Relaxed surfaces of Cs2ZnSnSe4 (P42/mcm)

Miller indices refer to the conventional cell with roughly a = 6.0 Å, c = 14.6 Å. A slab's termination, or an adsorbate's site, needn't be the most stable one. Unless it was free, the lattice is the bulk crystal's, which may come from another functional.

A (001) slab (4 Cs, 8 Se, 2 Sn and 2 Zn atoms), relaxed in r2SCAN+rVV10:
16
Lattice="5.7129 0 0 0 5.7129 0 0 0 31.4316" pbc="T T F"
Cs 4.333 4.333 8.567
Se 4.37 1.457 10.449
Se 1.457 4.37 10.449
Sn 2.834 2.834 11.943
Zn 0.021 0.021 11.966
Se 4.303 4.303 13.438
Se 1.407 1.407 13.484
Cs 4.286 1.427 15.716
Cs 1.427 4.286 15.716
Se 4.306 4.306 17.947
Se 1.41 1.41 17.994
Sn 2.879 2.879 19.488
Zn 5.692 5.692 19.466
Se 4.256 1.343 20.983
Se 1.343 4.256 20.983
Cs 1.38 1.38 22.864

A (114) slab (16 Cs, 32 Se, 8 Sn and 8 Zn atoms), relaxed in r2SCAN+rVV10 with the first 26 atoms held:
64
Lattice="8.0793 0 0 0 22.0828 0 0 0 27.3923" pbc="T T F"
Se 0 2.139 12.024
Se 4.04 2.091 12.069
Cs 2.021 5.13 12.319
Cs 6.058 5.13 12.319
Sn 0 10.65 12.319
Zn 4.04 10.65 12.319
Sn 0 21.692 12.319
Zn 4.04 21.692 12.319
Se 0 8.12 12.615
Se 4.04 8.168 12.57
Se 2.053 11.678 13.423
Se 6.027 11.678 13.423
Cs 0 14.692 13.697
Cs 4.04 14.694 13.695
Se 1.987 17.708 13.969
Se 6.092 17.708 13.969
Se 0 21.218 14.822
Se 4.04 21.266 14.777
Cs 2.019 2.174 15.073
Cs 6.06 2.174 15.073
Zn 0 7.694 15.073
Sn 4.04 7.694 15.073
Zn 0 18.736 15.073
Sn 4.04 18.736 15.073
Se 0 5.212 15.324
Se 4.04 5.164 15.368
Cs 0.632 21.543 7.996
Se 5.952 1.409 8.365
Se 1.821 2.804 8.409
Se 4.751 5.038 9.113
Se 7.154 4.975 9.074
Sn 4.036 13.506 9.112
Cs 6.066 8.407 9.54
Sn 4.057 2.518 9.564
Zn 7.706 2.616 9.643
Cs 2.009 8.218 9.551
Se 0.02 11.185 9.847
Se 3.974 11.009 9.952
Zn 0.012 13.585 10.174
Se 2.031 14.795 10.494
Se 6.055 14.765 10.508
Cs 4.057 17.756 10.934
Cs 8.074 17.714 10.968
Se 6.056 20.733 11.129
Se 2.068 20.776 11.102
Se 6.108 8.61 16.29
Se 2.017 8.653 16.263
Cs 4.035 11.673 16.424
Cs 0.017 11.63 16.459
Se 2.016 14.621 16.884
Se 6.071 14.59 16.899
Zn 4.052 15.802 17.218
Se 8.014 18.377 17.441
Se 4.059 18.202 17.545
Zn 3.665 4.688 17.75
Sn 0.015 4.785 17.829
Cs 6.049 21.167 17.842
Cs 2.027 20.979 17.852
Se 0.711 2.266 18.28
Se 3.115 2.329 18.32
Sn 8.077 15.881 18.28
Se 5.859 4.505 18.986
Se 1.91 5.895 19.027
Cs 4.665 7.848 19.393

A (115) slab (20 Cs, 40 Se, 10 Sn and 10 Zn atoms), relaxed in r2SCAN+rVV10 with the first 32 atoms held:
80
Lattice="8.0793 0 0 4.0397 25.1897 0 0 0 28.4491" pbc="T T F"
Se 2.053 4.407 12.417
Se 6.027 4.407 12.417
Zn 4.04 14.481 12.414
Sn 8.079 14.481 12.414
Se 4.04 16.976 12.436
Se 8.079 17.028 12.397
Cs 4.04 7.375 13.017
Cs 8.079 7.373 13.018
Cs 6.058 19.969 13.018
Cs 10.1 19.969 13.018
Sn 4.04 0.267 13.621
Zn 8.079 0.267 13.621
Se 1.987 10.341 13.619
Se 6.092 10.341 13.619
Se 8.079 22.91 13.638
Se 4.04 22.962 13.599
Se 1.987 1.168 14.83
Se 6.092 1.168 14.83
Sn 4.04 11.242 14.828
Zn 8.079 11.242 14.828
Se 8.079 13.737 14.85
Se 4.04 13.789 14.811
Cs 4.04 4.134 15.432
Cs 8.079 4.136 15.431
Cs 6.06 16.73 15.431
Cs 10.098 16.73 15.431
Se 2.053 7.102 16.032
Se 6.027 7.102 16.032
Se 8.079 19.723 16.013
Sn 4.04 22.217 16.035
Zn 8.079 22.217 16.035
Se 4.04 19.67 16.052
Cs 7.49 14.758 8.115
Cs 2.05 1.749 8.191
Sn 4.047 6.709 8.347
Se 10.218 16.705 8.684
Se 4.204 4.149 8.844
Se 8.024 4.334 8.818
Se 6.27 18.065 8.86
Zn 8.088 6.654 9.427
Se 3.345 20.227 9.817
Se 9.019 20.17 9.763
Se 2.033 7.827 9.89
Se 6.067 7.854 9.86
Sn 4.041 17.668 9.994
Zn 8.456 17.759 10.075
Cs 8.088 10.647 10.605
Cs 4.033 10.688 10.586
Cs 6.09 23.258 10.725
Cs 10.126 23.502 10.668
Zn 4.048 3.591 11.136
Se 6.013 13.711 11.11
Se 10.103 13.659 11.139
Se 8.141 0.948 11.223
Se 4.048 1.003 11.201
Sn 8.066 3.524 11.199
Se 4.031 10.507 17.248
Se 8.018 10.561 17.226
Zn 4.031 7.918 17.313
Sn 8.092 7.985 17.25
Se 6.106 22.988 17.339
Se 10.096 23.04 17.31
Cs 6.029 13.441 17.724
Cs 8.071 0.862 17.844
Cs 10.073 13.196 17.781
Cs 4.046 0.821 17.863
Zn 3.663 18.94 18.374
Sn 8.078 19.031 18.455
Se 2.012 3.656 18.589
Se 6.046 3.682 18.559
Se 8.774 16.472 18.632
Se 3.1 16.529 18.686
Zn 8.07 4.855 19.022
Se 8.135 7.175 19.631
Se 3.875 7.36 19.605
Se 5.849 18.634 19.589
Se 9.98 19.994 19.766
Sn 4.032 4.8 20.102
Cs 6.029 9.76 20.258
Cs 4.629 21.941 20.334

A (114) slab (16 Cs, 32 Se, 8 Sn and 8 Zn atoms), relaxed in r2SCAN+rVV10 with the first 22 atoms held:
64
Lattice="8.0793 0 0 0 22.0828 0 0 0 27.3937" pbc="T T F"
Se 1.987 2.81 12.047
Se 6.092 2.81 12.047
Cs 0 5.826 12.319
Cs 4.04 5.824 12.321
Se 2.053 8.84 12.593
Se 6.027 8.84 12.593
Se 4.04 12.35 13.446
Se 0 12.398 13.401
Sn 0 9.868 13.697
Zn 4.04 9.868 13.697
Cs 2.021 15.389 13.697
Cs 6.058 15.389 13.697
Sn 0 20.909 13.697
Zn 4.04 20.909 13.697
Se 4.04 18.427 13.948
Se 0 18.379 13.992
Se 2.053 21.937 14.8
Se 6.027 21.937 14.8
Cs 0 2.869 15.074
Cs 4.04 2.87 15.073
Se 1.987 5.884 15.347
Se 6.092 5.884 15.347
Sn 0.018 4.66 7.754
Cs 6.089 21.8 8.116
Se 0.17 2.167 8.524
Se 3.981 2.349 8.478
Zn 4.047 4.721 8.837
Se 6.081 5.919 9.178
Se 2.034 5.97 9.151
Cs 4.09 8.831 9.363
Cs 8.039 8.859 9.49
Se 1.99 11.693 9.734
Se 6.126 12.573 9.697
Se 0.826 15.214 10.492
Se 3.23 15.262 10.481
Sn 4.027 1.802 10.931
Zn 0.007 1.866 10.862
Sn 3.933 12.735 10.935
Cs 2.033 18.648 10.945
Zn 0.171 12.795 10.981
Cs 6.089 18.438 11.065
Se 4.097 21.323 11.235
Se 0.013 21.379 11.21
Se 8.066 9.399 16.183
Se 3.983 9.454 16.159
Cs 1.99 12.339 16.328
Cs 6.047 12.129 16.449
Zn 7.908 17.982 16.412
Zn 8.072 6.828 16.532
Sn 4.052 6.893 16.462
Sn 4.146 18.042 16.459
Se 4.849 15.516 16.912
Se 7.253 15.563 16.902
Se 1.953 18.204 17.696
Se 6.089 19.084 17.659
Cs 0.04 21.918 17.904
Cs 3.99 21.946 18.031
Se 6.045 2.725 18.243
Se 1.998 2.775 18.215
Zn 4.032 3.974 18.557
Se 4.098 6.345 18.916
Se 7.909 6.527 18.869
Cs 1.99 8.977 19.277
Sn 8.061 4.034 19.64
